Relaxed structures from a DFT study of interstitial H at the coherent twin boundary on (10-11) in Ru (P63/mmc)

They can include metastable forms and reference structures, such as a clean host or a free molecule. Learned potentials proposed many of the starting structures, and made any amorphous part.

A guest at one site (HRu252), relaxed in r2SCAN:
253
Lattice="0 -9.7272 0 9.465 4.8636 0 0 0 37.0777" pbc="T T T"
Ru 0 -4.647 0.8
Ru 2.705 -4.647 0.8
Ru 5.409 -4.647 0.8
Ru 8.113 -4.647 0.8
Ru 1.353 0.217 0.8
Ru 4.057 0.217 0.8
Ru 6.761 0.217 0.8
Ru 0 -7.266 1.141
Ru 2.705 -7.266 1.141
Ru 1.353 -2.402 1.141
Ru 4.057 -2.403 1.141
Ru 6.761 -2.402 1.141
Ru 5.409 2.461 1.141
Ru 8.113 2.461 1.141
Ru 1.353 -5.771 2.848
Ru 4.057 -5.771 2.848
Ru 6.761 -5.771 2.848
Ru 0 -0.908 2.848
Ru 2.705 -0.908 2.848
Ru 5.409 -0.908 2.848
Ru 8.113 -0.907 2.848
Ru 1.353 -8.393 3.194
Ru 0 -3.529 3.194
Ru 2.705 -3.529 3.194
Ru 5.409 -3.529 3.194
Ru 8.113 -3.529 3.194
Ru 4.057 1.335 3.194
Ru 6.761 1.335 3.194
Ru 0 -6.907 4.914
Ru 2.705 -6.907 4.914
Ru 5.409 -6.906 4.914
Ru 1.353 -2.042 4.915
Ru 4.057 -2.043 4.914
Ru 6.761 -2.043 4.914
Ru 8.113 2.821 4.914
Ru 0 -9.525 5.234
Ru 1.353 -4.659 5.236
Ru 4.057 -4.66 5.235
Ru 6.761 -4.66 5.235
Ru 2.705 0.202 5.234
Ru 5.409 0.204 5.235
Ru 8.113 0.204 5.235
Ru 1.353 -8.032 6.933
Ru -0.001 -3.17 6.934
Ru 2.706 -3.17 6.934
Ru 5.41 -3.17 6.933
Ru 8.113 -3.171 6.934
Ru 4.057 1.693 6.934
Ru 6.76 1.694 6.933
Ru 0.001 -5.749 7.322
Ru 2.704 -5.749 7.322
Ru 5.409 -5.747 7.324
Ru 1.353 -0.884 7.324
Ru 4.058 -0.886 7.324
Ru 6.761 -0.884 7.324
Ru 8.112 3.978 7.324
Ru 0.002 -9.181 9.212
Ru 1.353 -6.939 9.204
Ru 4.061 -6.944 9.211
Ru 1.353 -4.315 9.203
Ru 4.06 -4.317 9.21
Ru 6.762 -4.319 9.211
Ru -0.001 -2.078 9.211
Ru 2.706 -2.078 9.211
Ru 5.409 -2.078 9.212
Ru 8.109 -2.08 9.211
Ru 2.703 0.546 9.212
Ru 5.409 0.545 9.211
Ru 8.11 0.547 9.21
Ru 6.761 2.785 9.212
Ru 2.733 -5.731 11.073
Ru 5.41 -5.748 11.102
Ru 1.353 -0.895 11.1
Ru 4.057 -0.886 11.101
Ru 6.76 -0.885 11.102
Ru 9.437 -0.868 11.073
Ru 8.113 3.977 11.101
Ru 1.353 -8.076 11.464
Ru 2.71 -3.163 11.493
Ru 5.409 -3.167 11.493
Ru 8.103 -3.175 11.49
Ru 4.067 1.689 11.49
Ru 6.761 1.696 11.493
Ru 9.461 1.701 11.493
H 1.353 -6.314 12.287
Ru 4.065 -4.655 13.196
Ru 6.76 -4.664 13.194
Ru 9.461 -4.665 13.193
Ru 1.353 -4.627 13.216
Ru 2.709 0.199 13.193
Ru 5.41 0.2 13.194
Ru 8.105 0.209 13.196
Ru 2.732 -6.919 13.536
Ru 5.408 -6.908 13.514
Ru 9.438 -2.056 13.536
Ru 1.353 -2.037 13.515
Ru 4.056 -2.042 13.514
Ru 6.762 -2.044 13.514
Ru 8.114 2.822 13.514
Ru 1.353 -8.395 15.243
Ru 0.001 -3.529 15.238
Ru 2.704 -3.529 15.238
Ru 5.408 -3.53 15.237
Ru 8.11 -3.534 15.24
Ru 4.06 1.33 15.24
Ru 6.762 1.334 15.237
Ru 1.353 -5.772 15.594
Ru 4.057 -5.774 15.582
Ru 6.761 -5.772 15.584
Ru 2.706 -0.908 15.584
Ru 5.409 -0.909 15.584
Ru 8.113 -0.91 15.582
Ru 9.464 3.955 15.584
Ru 0 -7.267 17.292
Ru 2.705 -7.267 17.292
Ru 1.353 -2.404 17.292
Ru 4.058 -2.403 17.293
Ru 6.761 -2.402 17.291
Ru 5.409 2.462 17.291
Ru 8.112 2.461 17.293
Ru -0.001 -4.648 17.632
Ru 2.706 -4.648 17.632
Ru 5.41 -4.646 17.634
Ru 8.113 -4.648 17.633
Ru 1.353 0.216 17.632
Ru 4.057 0.216 17.633
Ru 6.76 0.217 17.634
Ru 1.353 -6.138 19.345
Ru 4.057 -6.137 19.346
Ru 6.761 -6.138 19.346
Ru 0 -1.275 19.346
Ru 2.705 -1.275 19.346
Ru 5.409 -1.274 19.346
Ru 8.113 -1.274 19.346
Ru 0.001 -8.383 19.687
Ru 1.353 -3.519 19.686
Ru 4.057 -3.519 19.687
Ru 6.761 -3.519 19.687
Ru 2.705 1.344 19.687
Ru 5.409 1.345 19.687
Ru 8.113 1.345 19.687
Ru 0 -5.014 21.393
Ru 2.705 -5.014 21.393
Ru 5.409 -5.014 21.393
Ru 8.113 -5.014 21.393
Ru 1.353 -0.151 21.393
Ru 4.057 -0.15 21.393
Ru 6.761 -0.15 21.393
Ru 1.353 -7.256 21.739
Ru 4.057 -7.256 21.739
Ru 0 -2.392 21.74
Ru 2.705 -2.392 21.74
Ru 5.409 -2.392 21.74
Ru 8.113 -2.392 21.739
Ru 6.761 2.471 21.74
Ru 0 -8.742 23.46
Ru 1.353 -3.878 23.46
Ru 4.057 -3.878 23.46
Ru 6.761 -3.878 23.46
Ru 2.705 0.985 23.46
Ru 5.409 0.985 23.46
Ru 8.113 0.985 23.46
Ru 0.001 -6.125 23.78
Ru 2.704 -6.125 23.78
Ru 5.409 -6.125 23.78
Ru 1.353 -1.261 23.78
Ru 4.057 -1.261 23.78
Ru 6.761 -1.261 23.78
Ru 8.113 3.603 23.78
Ru 1.353 -7.615 25.479
Ru 4.057 -7.615 25.479
Ru 0 -2.751 25.479
Ru 2.705 -2.751 25.479
Ru 5.409 -2.751 25.479
Ru 8.113 -2.751 25.479
Ru 6.761 2.112 25.479
Ru 1.353 -5.037 25.869
Ru 4.057 -5.037 25.869
Ru 6.761 -5.037 25.869
Ru 0 -0.173 25.869
Ru 2.705 -0.173 25.869
Ru 5.409 -0.173 25.869
Ru 8.113 -0.173 25.869
Ru 1.353 -8.707 27.755
Ru 0.001 -6.466 27.755
Ru 2.705 -6.466 27.755
Ru 5.409 -6.466 27.755
Ru 0 -3.843 27.755
Ru 2.705 -3.843 27.755
Ru 5.409 -3.843 27.755
Ru 8.113 -3.843 27.755
Ru 1.353 -1.603 27.756
Ru 4.057 -1.603 27.755
Ru 6.761 -1.603 27.755
Ru 4.057 1.021 27.755
Ru 6.761 1.021 27.755
Ru 8.113 3.261 27.755
Ru 1.353 -5.037 29.641
Ru 4.057 -5.037 29.641
Ru 6.761 -5.037 29.641
Ru 0 -0.173 29.642
Ru 2.705 -0.173 29.642
Ru 5.409 -0.173 29.641
Ru 8.113 -0.173 29.641
Ru 1.353 -7.615 30.032
Ru 4.057 -7.615 30.032
Ru 0 -2.751 30.032
Ru 2.705 -2.751 30.032
Ru 5.409 -2.751 30.032
Ru 8.113 -2.751 30.032
Ru 6.761 2.113 30.032
Ru 0 -6.124 31.73
Ru 2.705 -6.124 31.73
Ru 5.409 -6.125 31.73
Ru 1.353 -1.261 31.73
Ru 4.057 -1.261 31.73
Ru 6.761 -1.261 31.73
Ru 8.113 3.603 31.73
Ru 0 -8.742 32.051
Ru 1.353 -3.878 32.051
Ru 4.057 -3.878 32.051
Ru 6.761 -3.878 32.051
Ru 2.705 0.985 32.051
Ru 5.409 0.985 32.051
Ru 8.113 0.985 32.051
Ru 1.353 -7.256 33.771
Ru 4.057 -7.256 33.771
Ru 0 -2.392 33.771
Ru 2.705 -2.392 33.771
Ru 5.409 -2.392 33.771
Ru 8.113 -2.392 33.771
Ru 6.761 2.471 33.771
Ru 0 -5.014 34.118
Ru 2.705 -5.014 34.118
Ru 5.409 -5.014 34.117
Ru 8.113 -5.014 34.118
Ru 4.057 -0.15 34.118
Ru 1.353 -0.15 34.118
Ru 6.761 -0.15 34.117
Ru 0 -8.382 35.824
Ru 1.353 -3.518 35.824
Ru 4.057 -3.519 35.824
Ru 6.761 -3.518 35.824
Ru 2.705 1.345 35.824
Ru 5.409 1.345 35.824
Ru 8.113 1.345 35.824
Ru 1.353 -6.137 36.165
Ru 4.057 -6.137 36.165
Ru 6.761 -6.138 36.165
Ru 0 -1.274 36.165
Ru 2.705 -1.274 36.165
Ru 5.409 -1.274 36.165
Ru 8.113 -1.274 36.165

A guest at one site (HRu252), relaxed in r2SCAN:
253
Lattice="0 -9.7272 0 9.465 4.8636 0 0 0 37.0777" pbc="T T T"
Ru 0 -4.647 0.802
Ru 2.704 -4.639 0.795
Ru 5.409 -4.647 0.802
Ru 8.112 -4.647 0.801
Ru 1.347 0.213 0.797
Ru 4.062 0.213 0.797
Ru 6.762 0.216 0.801
Ru 2.704 -7.27 1.104
Ru 1.351 -2.401 1.142
Ru 4.058 -2.401 1.142
Ru 6.761 -2.403 1.143
Ru 9.457 -2.403 1.137
Ru 5.417 2.46 1.137
Ru 8.113 2.461 1.143
Ru 1.323 -5.744 2.848
Ru 4.085 -5.744 2.848
Ru 6.76 -5.769 2.851
Ru 2.704 -0.913 2.853
Ru 5.411 -0.912 2.851
Ru 8.113 -0.905 2.851
Ru 9.463 3.952 2.851
H 2.704 -7.075 3.037
Ru 1.324 -8.419 3.203
Ru 2.704 -3.521 3.198
Ru 5.411 -3.522 3.2
Ru 8.114 -3.529 3.2
Ru 4.085 1.308 3.203
Ru 6.76 1.334 3.2
Ru 9.463 1.341 3.2
Ru 5.417 -6.904 4.928
Ru 1.351 -2.043 4.922
Ru 4.058 -2.043 4.922
Ru 6.761 -2.041 4.922
Ru 9.457 -2.041 4.928
Ru 8.113 2.822 4.922
Ru 2.704 -6.901 4.961
Ru -0.001 -9.523 5.242
Ru 1.347 -4.655 5.247
Ru 4.062 -4.655 5.247
Ru 6.762 -4.658 5.243
Ru 2.704 0.197 5.249
Ru 5.41 0.204 5.242
Ru 8.112 0.205 5.243
Ru 1.352 -8.032 6.944
Ru 2.704 -3.169 6.944
Ru 5.41 -3.169 6.943
Ru 8.114 -3.17 6.944
Ru 4.057 1.695 6.944
Ru 6.76 1.694 6.944
Ru 9.463 1.695 6.943
Ru 2.704 -5.745 7.339
Ru 5.41 -5.746 7.335
Ru 1.351 -0.883 7.334
Ru 4.058 -0.883 7.334
Ru 6.762 -0.884 7.336
Ru 9.464 -0.882 7.335
Ru 8.112 3.98 7.336
Ru 1.351 -6.942 9.221
Ru 4.058 -6.942 9.221
Ru 1.352 -4.318 9.221
Ru 4.057 -4.318 9.221
Ru 6.76 -4.318 9.221
Ru 9.464 -4.319 9.222
Ru 0 -2.078 9.22
Ru 2.704 -2.077 9.22
Ru 5.409 -2.078 9.22
Ru 8.113 -2.078 9.221
Ru 2.704 0.546 9.221
Ru 5.41 0.545 9.222
Ru 8.114 0.545 9.221
Ru 6.761 2.785 9.221
Ru 0 -5.747 11.107
Ru 2.704 -5.748 11.107
Ru 5.409 -5.747 11.107
Ru 1.352 -0.884 11.107
Ru 4.057 -0.884 11.107
Ru 6.761 -0.884 11.107
Ru 8.113 3.979 11.107
Ru 1.352 -8.033 11.498
Ru 0 -3.17 11.498
Ru 2.704 -3.169 11.497
Ru 5.409 -3.17 11.498
Ru 8.113 -3.169 11.498
Ru 4.057 1.694 11.498
Ru 6.761 1.694 11.498
Ru 0 -9.523 13.196
Ru 1.352 -4.66 13.196
Ru 4.057 -4.66 13.196
Ru 6.761 -4.66 13.196
Ru 2.704 0.204 13.196
Ru 5.409 0.204 13.196
Ru 8.113 0.204 13.196
Ru 0 -6.906 13.517
Ru 2.704 -6.906 13.517
Ru 5.409 -6.906 13.517
Ru 1.352 -2.043 13.517
Ru 4.057 -2.043 13.517
Ru 6.761 -2.043 13.517
Ru 8.113 2.821 13.517
Ru 1.352 -8.392 15.237
Ru 0 -3.529 15.237
Ru 2.704 -3.528 15.237
Ru 5.409 -3.529 15.237
Ru 8.113 -3.528 15.237
Ru 4.057 1.335 15.237
Ru 6.761 1.335 15.237
Ru 1.352 -5.771 15.583
Ru 4.057 -5.771 15.583
Ru 6.761 -5.771 15.583
Ru 0 -0.907 15.583
Ru 2.704 -0.907 15.583
Ru 5.409 -0.907 15.583
Ru 8.113 -0.907 15.583
Ru 0 -7.266 17.29
Ru 2.704 -7.266 17.29
Ru 1.352 -2.402 17.29
Ru 4.057 -2.402 17.29
Ru 6.761 -2.402 17.29
Ru 5.409 2.462 17.29
Ru 8.113 2.462 17.29
Ru 0 -4.647 17.631
Ru 2.704 -4.646 17.631
Ru 5.409 -4.647 17.631
Ru 8.113 -4.647 17.631
Ru 1.352 0.217 17.631
Ru 4.057 0.217 17.631
Ru 6.761 0.217 17.631
Ru 1.352 -6.137 19.344
Ru 4.057 -6.137 19.344
Ru 6.761 -6.137 19.344
Ru 0 -1.273 19.344
Ru 2.704 -1.273 19.344
Ru 5.409 -1.273 19.344
Ru 8.113 -1.273 19.344
Ru 0 -8.382 19.685
Ru 1.352 -3.518 19.685
Ru 4.057 -3.518 19.685
Ru 6.761 -3.518 19.685
Ru 2.704 1.346 19.685
Ru 5.409 1.346 19.685
Ru 8.113 1.346 19.685
Ru 0 -5.013 21.391
Ru 2.704 -5.013 21.391
Ru 5.409 -5.013 21.391
Ru 8.113 -5.013 21.391
Ru 1.352 -0.149 21.391
Ru 4.057 -0.149 21.391
Ru 6.761 -0.149 21.391
Ru 1.352 -7.255 21.738
Ru 4.057 -7.255 21.738
Ru 0 -2.391 21.738
Ru 2.704 -2.391 21.738
Ru 5.409 -2.391 21.738
Ru 8.113 -2.391 21.738
Ru 6.761 2.472 21.738
Ru 0 -8.741 23.458
Ru 1.352 -3.877 23.458
Ru 4.057 -3.877 23.458
Ru 6.761 -3.877 23.458
Ru 2.704 0.986 23.458
Ru 5.409 0.986 23.458
Ru 8.113 0.986 23.458
Ru 0 -6.124 23.778
Ru 2.704 -6.124 23.778
Ru 5.409 -6.124 23.778
Ru 1.352 -1.26 23.778
Ru 4.057 -1.26 23.778
Ru 6.761 -1.26 23.778
Ru 8.113 3.603 23.778
Ru 1.352 -7.614 25.477
Ru 4.057 -7.614 25.477
Ru 0 -2.75 25.477
Ru 2.704 -2.751 25.477
Ru 5.409 -2.75 25.477
Ru 8.113 -2.751 25.477
Ru 6.761 2.113 25.477
Ru 1.352 -5.036 25.867
Ru 4.057 -5.036 25.867
Ru 6.761 -5.036 25.867
Ru 0 -0.172 25.867
Ru 2.704 -0.172 25.867
Ru 5.409 -0.172 25.867
Ru 8.113 -0.172 25.867
Ru 1.352 -8.706 27.754
Ru 0 -6.465 27.754
Ru 2.704 -6.466 27.754
Ru 5.409 -6.465 27.754
Ru 0 -3.842 27.753
Ru 2.704 -3.842 27.753
Ru 5.409 -3.842 27.753
Ru 8.113 -3.842 27.753
Ru 1.353 -1.602 27.754
Ru 4.056 -1.602 27.754
Ru 6.761 -1.602 27.754
Ru 4.057 1.022 27.754
Ru 6.761 1.021 27.753
Ru 8.113 3.262 27.754
Ru 1.352 -5.035 29.64
Ru 4.056 -5.035 29.64
Ru 6.761 -5.035 29.64
Ru 0 -0.172 29.64
Ru 2.704 -0.172 29.64
Ru 5.409 -0.172 29.64
Ru 8.113 -0.172 29.64
Ru 1.352 -7.614 30.03
Ru 4.056 -7.614 30.03
Ru 0 -2.75 30.03
Ru 5.409 -2.75 30.03
Ru 8.113 -2.75 30.03
Ru 2.704 -2.75 30.029
Ru 6.761 2.114 30.03
Ru 0 -6.123 31.728
Ru 2.704 -6.123 31.729
Ru 5.409 -6.123 31.728
Ru 1.353 -1.26 31.729
Ru 4.056 -1.26 31.729
Ru 6.761 -1.26 31.728
Ru 8.113 3.604 31.728
Ru 0 -8.741 32.049
Ru 1.352 -3.877 32.049
Ru 4.057 -3.877 32.049
Ru 6.761 -3.877 32.049
Ru 2.704 0.986 32.049
Ru 5.409 0.987 32.049
Ru 8.113 0.987 32.049
Ru 1.352 -7.254 33.77
Ru 4.057 -7.254 33.77
Ru 0 -2.392 33.769
Ru 2.704 -2.393 33.77
Ru 5.409 -2.392 33.769
Ru 8.113 -2.391 33.77
Ru 6.761 2.473 33.77
Ru 2.704 -5.013 34.115
Ru 5.41 -5.012 34.114
Ru 8.113 -5.013 34.116
Ru 1.352 -0.15 34.115
Ru 4.057 -0.15 34.115
Ru 6.761 -0.149 34.116
Ru 9.464 -0.148 34.114
Ru 1.351 -3.519 35.823
Ru 4.058 -3.519 35.823
Ru 6.762 -3.517 35.822
Ru 9.464 -3.519 35.822
Ru 2.704 1.343 35.818
Ru 5.41 1.345 35.822
Ru 8.112 1.346 35.822
Ru 1.353 -6.138 36.164
Ru 4.056 -6.138 36.164
Ru 6.76 -6.136 36.163
Ru 2.704 -1.274 36.163
Ru 5.41 -1.274 36.164
Ru 8.114 -1.273 36.163
Ru 9.464 3.59 36.164

A guest at one site (HRu252), relaxed in r2SCAN:
253
Lattice="0 -9.7272 0 9.465 4.8636 0 0 0 37.0777" pbc="T T T"
Ru 0 -4.648 0.803
Ru 2.705 -4.648 0.803
Ru 5.409 -4.648 0.803
Ru 8.113 -4.648 0.803
Ru 1.352 0.216 0.803
Ru 4.057 0.216 0.803
Ru 6.761 0.216 0.803
Ru 0 -7.267 1.144
Ru 2.705 -7.267 1.145
Ru 1.352 -2.403 1.144
Ru 4.057 -2.403 1.144
Ru 6.761 -2.403 1.145
Ru 5.409 2.46 1.144
Ru 8.113 2.46 1.145
Ru 1.352 -5.772 2.851
Ru 4.057 -5.772 2.851
Ru 6.761 -5.772 2.851
Ru 0 -0.908 2.851
Ru 2.705 -0.908 2.85
Ru 5.409 -0.908 2.851
Ru 8.113 -0.908 2.851
Ru 1.352 -8.393 3.197
Ru 0 -3.53 3.197
Ru 2.705 -3.53 3.197
Ru 5.409 -3.53 3.197
Ru 8.113 -3.53 3.197
Ru 4.057 1.334 3.197
Ru 6.761 1.334 3.197
Ru 0 -6.907 4.917
Ru 2.705 -6.907 4.917
Ru 5.409 -6.907 4.917
Ru 1.352 -2.043 4.917
Ru 4.057 -2.043 4.917
Ru 6.761 -2.044 4.917
Ru 8.113 2.82 4.917
Ru 0 -9.524 5.237
Ru 1.352 -4.661 5.238
Ru 4.057 -4.661 5.238
Ru 6.761 -4.661 5.237
Ru 2.705 0.203 5.237
Ru 5.409 0.203 5.237
Ru 8.113 0.203 5.237
Ru 1.353 -8.034 6.936
Ru 0 -3.171 6.936
Ru 2.705 -3.171 6.936
Ru 5.409 -3.171 6.936
Ru 8.113 -3.171 6.936
Ru 4.057 1.693 6.936
Ru 6.761 1.693 6.936
Ru 0 -5.749 7.326
Ru 2.705 -5.748 7.326
Ru 5.409 -5.749 7.326
Ru 1.352 -0.885 7.326
Ru 4.057 -0.885 7.326
Ru 6.761 -0.885 7.326
Ru 8.113 3.979 7.326
Ru 0 -9.183 9.212
Ru 1.352 -6.942 9.212
Ru 4.057 -6.942 9.212
Ru 1.353 -4.319 9.211
Ru 4.056 -4.319 9.211
Ru 6.761 -4.319 9.211
Ru 0 -2.079 9.211
Ru 2.705 -2.079 9.211
Ru 5.409 -2.079 9.211
Ru 8.113 -2.079 9.211
Ru 2.705 0.545 9.212
Ru 5.409 0.545 9.212
Ru 8.113 0.545 9.211
Ru 6.761 2.785 9.211
Ru 2.705 -5.75 11.099
Ru 0 -5.749 11.097
Ru 5.409 -5.749 11.097
Ru 1.353 -0.884 11.097
Ru 4.056 -0.884 11.097
Ru 6.762 -0.885 11.097
Ru 8.112 3.979 11.097
Ru 1.352 -8.034 11.487
Ru 0 -3.17 11.488
Ru 2.705 -3.17 11.487
Ru 5.409 -3.17 11.488
Ru 8.112 -3.17 11.486
Ru 4.057 1.693 11.487
Ru 6.762 1.693 11.486
Ru 1.351 -4.659 13.185
Ru 4.058 -4.659 13.185
Ru 6.762 -4.66 13.188
Ru 9.463 -4.661 13.182
Ru 2.705 0.204 13.185
Ru 5.412 0.203 13.182
Ru 8.112 0.203 13.188
Ru -0.001 -6.907 13.506
Ru 2.705 -6.903 13.506
Ru 5.41 -6.907 13.506
Ru 1.351 -2.042 13.505
Ru 4.059 -2.042 13.505
Ru 6.761 -2.043 13.507
Ru 8.113 2.82 13.507
Ru 1.344 -8.394 15.226
Ru 2.705 -3.525 15.214
Ru 5.41 -3.528 15.228
Ru 8.112 -3.529 15.229
Ru 4.065 1.333 15.226
Ru 6.762 1.334 15.229
Ru 9.464 1.336 15.228
Ru 1.349 -5.767 15.567
Ru 4.06 -5.767 15.567
Ru 6.759 -5.771 15.577
Ru 2.705 -0.907 15.575
Ru 5.412 -0.909 15.573
Ru 8.115 -0.907 15.577
Ru 9.462 3.955 15.573
Ru 2.705 -7.337 17.215
Ru 0.002 -7.266 17.288
Ru 1.341 -2.393 17.286
Ru 4.069 -2.393 17.286
Ru 6.762 -2.401 17.286
Ru 5.407 2.461 17.288
Ru 8.112 2.462 17.286
Ru 2.705 -4.571 17.585
Ru 5.415 -4.641 17.625
Ru 8.115 -4.648 17.629
Ru 1.344 0.204 17.627
Ru 4.065 0.204 17.627
Ru 6.759 0.216 17.629
Ru 9.459 0.223 17.625
H 2.705 -6.091 18.426
Ru 6.768 -6.142 19.341
Ru 0.005 -1.273 19.346
Ru 2.705 -1.271 19.343
Ru 5.405 -1.273 19.346
Ru 8.106 -1.278 19.341
Ru 1.269 -6.144 19.402
Ru 4.14 -6.144 19.402
Ru 1.349 -3.512 19.688
Ru 4.06 -3.512 19.688
Ru 6.757 -3.519 19.685
Ru 9.455 -3.532 19.69
Ru 2.705 1.346 19.685
Ru 5.42 1.332 19.69
Ru 8.117 1.345 19.685
Ru 0.001 -5.01 21.403
Ru 2.705 -5.018 21.395
Ru 5.408 -5.01 21.403
Ru 8.112 -5.016 21.398
Ru 6.762 -0.152 21.398
Ru 1.352 -0.15 21.395
Ru 4.057 -0.15 21.395
Ru 0 -2.393 21.744
Ru 2.705 -2.393 21.74
Ru 5.409 -2.393 21.744
Ru 8.112 -2.396 21.745
Ru 6.762 2.468 21.745
Ru 1.348 -7.263 21.757
Ru 4.061 -7.263 21.757
Ru 1.352 -3.879 23.465
Ru 4.057 -3.879 23.465
Ru 6.763 -3.877 23.469
Ru 9.464 -3.88 23.467
Ru 2.705 0.984 23.466
Ru 5.41 0.983 23.467
Ru 8.111 0.987 23.469
Ru 2.705 -6.126 23.785
Ru 5.411 -6.125 23.787
Ru 1.352 -1.263 23.785
Ru 4.057 -1.263 23.785
Ru 6.761 -1.262 23.786
Ru 9.463 -1.261 23.787
Ru 8.113 3.602 23.786
Ru 1.353 -7.615 25.485
Ru 4.056 -7.615 25.485
Ru 0 -2.752 25.484
Ru 2.705 -2.751 25.485
Ru 5.409 -2.752 25.484
Ru 8.113 -2.751 25.486
Ru 6.761 2.113 25.486
Ru 1.352 -5.036 25.874
Ru 4.057 -5.036 25.874
Ru 6.761 -5.037 25.876
Ru 0.001 -0.174 25.875
Ru 2.705 -0.174 25.874
Ru 5.408 -0.174 25.875
Ru 8.113 -0.174 25.876
Ru 1.353 -8.707 27.76
Ru 0 -6.467 27.76
Ru 2.705 -6.466 27.759
Ru 5.409 -6.467 27.76
Ru 0 -3.843 27.76
Ru 2.705 -3.844 27.76
Ru 5.409 -3.843 27.76
Ru 8.113 -3.844 27.761
Ru 1.353 -1.604 27.761
Ru 4.056 -1.604 27.761
Ru 6.761 -1.603 27.761
Ru 4.057 1.02 27.76
Ru 6.761 1.02 27.761
Ru 8.113 3.26 27.761
Ru 1.353 -5.037 29.646
Ru 4.057 -5.037 29.646
Ru 6.761 -5.037 29.646
Ru 0.001 -0.174 29.646
Ru 2.705 -0.174 29.646
Ru 5.409 -0.174 29.646
Ru 8.113 -0.174 29.646
Ru 1.353 -7.615 30.036
Ru 4.057 -7.615 30.036
Ru 0 -2.752 30.036
Ru 2.705 -2.751 30.036
Ru 5.409 -2.752 30.036
Ru 8.113 -2.752 30.036
Ru 6.761 2.112 30.036
Ru 0 -6.125 31.735
Ru 2.705 -6.125 31.735
Ru 5.409 -6.125 31.735
Ru 1.352 -1.261 31.735
Ru 4.057 -1.261 31.735
Ru 6.761 -1.261 31.735
Ru 8.113 3.602 31.735
Ru 0 -8.742 32.055
Ru 1.352 -3.879 32.055
Ru 4.057 -3.879 32.055
Ru 6.761 -3.879 32.055
Ru 2.705 0.985 32.055
Ru 5.409 0.985 32.055
Ru 8.113 0.985 32.055
Ru 1.352 -7.256 33.775
Ru 4.057 -7.256 33.775
Ru 0 -2.393 33.775
Ru 2.705 -2.393 33.775
Ru 5.409 -2.393 33.775
Ru 8.113 -2.393 33.775
Ru 6.761 2.471 33.775
Ru 0 -5.014 34.121
Ru 2.705 -5.014 34.121
Ru 5.409 -5.014 34.121
Ru 8.113 -5.014 34.122
Ru 1.352 -0.151 34.121
Ru 4.057 -0.151 34.121
Ru 6.761 -0.151 34.122
Ru 0 -8.383 35.828
Ru 1.352 -3.519 35.828
Ru 4.057 -3.519 35.828
Ru 6.761 -3.519 35.828
Ru 2.705 1.344 35.828
Ru 5.409 1.344 35.828
Ru 8.113 1.345 35.828
Ru 1.352 -6.138 36.169
Ru 4.057 -6.138 36.169
Ru 6.761 -6.138 36.169
Ru 0 -1.275 36.169
Ru 2.705 -1.275 36.169
Ru 5.409 -1.275 36.169
Ru 8.113 -1.275 36.169
